Relaxed point defects in Zn4Te3Se (P-43m)

Each is one defect in a periodic cell, named by the atoms that it adds and removes. Nearby atoms may have rearranged, and its site needn't be the most stable one. Unless it was free, the lattice is the bulk crystal's, which may come from another functional.

Ag in place of one Zn atom (AgSe6Te18Zn23, charge -1), loosely relaxed in r2SCAN+rVV10:
48
Lattice="-5.9743 -5.9743 5.9743 -5.9743 5.9743 5.9743 -5.9743 0 -11.9485" pbc="T T T"
Zn -10.468 -1.408 -7.416
Zn -7.397 1.474 -7.417
Te -8.913 -2.92 -6.01
Se -5.951 0.015 -5.995
Te -8.97 2.992 -5.966
Ag -10.544 -4.572 -4.569
Zn -7.403 -1.413 -4.574
Zn -4.529 1.441 -4.564
Zn -13.381 -1.425 -4.493
Zn -10.513 1.438 -4.543
Te -5.992 -2.98 -2.985
Te -14.944 0.019 -2.966
Te -8.955 0.001 -2.987
Te -2.999 -0.007 -3.015
Te -11.935 2.998 -3.008
Te -5.946 2.969 -2.981
Te -11.97 -2.921 -2.928
Zn -4.535 -1.444 -1.457
Zn -10.541 -1.4 -1.42
Zn -7.405 1.436 -1.44
Zn -13.379 1.49 -1.43
Zn -10.476 4.527 -1.442
Te -8.952 -2.97 -0.007
Se -11.961 0.026 0.029
Se -5.968 -0.014 -0.01
Te -8.96 2.957 0.015
Zn -7.407 -1.437 1.447
Zn -4.528 1.43 1.411
Zn -7.414 4.516 1.446
Zn -13.382 -1.44 1.471
Zn -10.524 1.442 1.459
Te -5.969 -2.971 3.003
Te -8.964 -0.005 2.995
Te -2.971 0.025 2.961
Te -5.971 2.95 2.967
Te -14.869 -0.038 3.054
Zn -7.42 -4.557 4.518
Zn -7.409 1.436 4.548
Zn -4.561 4.521 4.519
Zn -10.497 -1.446 4.555
Zn -13.367 1.413 4.56
Se -6.072 5.874 5.868
Te -8.94 -2.986 5.979
Se -11.933 -0.018 6.006
Se -5.977 -0.002 5.973
Te -8.987 2.964 5.973
Zn -10.521 1.437 7.438
Zn -7.426 4.53 7.384

Ag in place of one Zn atom (AgSe6Te18Zn23, charge +1), relaxed in r2SCAN+rVV10:
48
Lattice="-5.9743 -5.9743 5.9743 -5.9743 5.9743 5.9743 -5.9743 0 -11.9485" pbc="T T T"
Te -8.96 -0.017 -8.926
Zn -10.513 -1.488 -7.357
Zn -7.473 1.429 -7.325
Te -8.802 -3.011 -6.017
Se -11.936 -0.026 -5.95
Se -5.983 0.032 -5.943
Te -9.001 3.035 -5.933
Ag -10.55 -4.549 -4.581
Zn -13.352 -1.495 -4.528
Zn -7.38 -1.43 -4.513
Zn -10.506 1.419 -4.534
Zn -4.555 1.502 -4.532
Te -14.898 -0.023 -2.973
Te -8.956 -0.009 -2.986
Te -3.031 0.017 -3.019
Te -11.916 3.024 -3.024
Te -11.994 -3.003 -2.843
Zn -13.287 1.408 -1.485
Zn -10.477 -1.438 -1.406
Zn -4.517 -1.416 -1.416
Zn -7.404 1.445 -1.443
Zn -10.559 4.609 -1.441
Te -8.931 -2.961 0.038
Se -11.889 0.033 0.006
Se -5.96 0.021 0
Te -8.954 3.038 -0.037
Zn -13.381 -1.354 1.398
Zn -1.459 -1.425 1.416
Zn -7.411 4.561 1.443
Zn -7.374 -1.413 1.461
Zn -4.528 1.436 1.457
Zn -10.463 1.473 1.458
Te -5.96 -2.991 3.006
Te -11.978 -2.92 2.994
Te -8.942 0.007 3
Te -11.912 3.003 3.004
Te -5.984 2.983 2.971
Te -14.867 0.069 3.066
Zn -7.455 -4.542 4.487
Zn -4.563 4.543 4.515
Zn -10.494 -1.42 4.562
Zn -7.398 1.44 4.555
Zn -13.308 1.502 4.614
Se -6.078 5.918 5.868
Te -8.954 -2.995 5.975
Se -11.923 0.012 6.008
Te -8.967 2.974 5.985
Zn -10.477 1.439 7.449

Ag in place of one Zn atom (AgSe6Te18Zn23, atomic moments summing to 0.7 μB), relaxed in r2SCAN+rVV10:
48
Lattice="-5.9743 -5.9743 5.9743 -5.9743 5.9743 5.9743 -5.9743 0 -11.9485" pbc="T T T"
Te -8.954 0.002 -8.956
Zn -10.492 -1.444 -7.389
Zn -7.431 1.455 -7.382
Te -8.856 -2.97 -5.999
Se -11.941 -0.013 -5.967
Se -5.975 0.018 -5.974
Te -8.992 3.003 -5.97
Ag -10.563 -4.572 -4.594
Zn -4.54 1.454 -4.554
Zn -13.365 -1.449 -4.511
Zn -7.383 -1.42 -4.531
Zn -10.511 1.436 -4.542
Te -5.962 -2.98 -2.976
Te -14.93 -0.005 -2.978
Te -8.959 -0.003 -2.989
Te -3.02 -0.007 -3.02
Te -11.946 3.001 -3.018
Te -11.971 -2.961 -2.89
Zn -13.352 1.438 -1.455
Zn -10.499 -1.427 -1.408
Zn -4.53 -1.432 -1.435
Zn -7.408 1.441 -1.444
Zn -10.547 4.557 -1.446
Te -8.938 -2.976 0.016
Se -11.935 0.015 0.007
Se -5.973 -0.001 -0.01
Te -8.967 3.002 -0.017
Zn -13.388 -1.426 1.408
Zn -1.473 -1.445 1.412
Zn -10.512 1.448 1.447
Zn -4.529 1.425 1.419
Zn -7.415 4.541 1.435
Zn -7.388 -1.43 1.458
Te -11.95 -2.966 2.985
Te -5.966 -2.99 3.008
Te -14.866 0.004 3.047
Te -8.955 0.006 2.988
Te -5.98 2.96 2.952
Zn -7.448 -4.554 4.501
Zn -7.4 1.439 4.544
Zn -4.566 4.524 4.502
Zn -10.491 -1.433 4.552
Zn -13.334 1.455 4.588
Se -6.086 5.876 5.86
Te -8.946 -2.99 5.977
Se -11.927 -0.008 5.999
Te -8.98 2.961 5.971
Zn -10.504 1.439 7.435
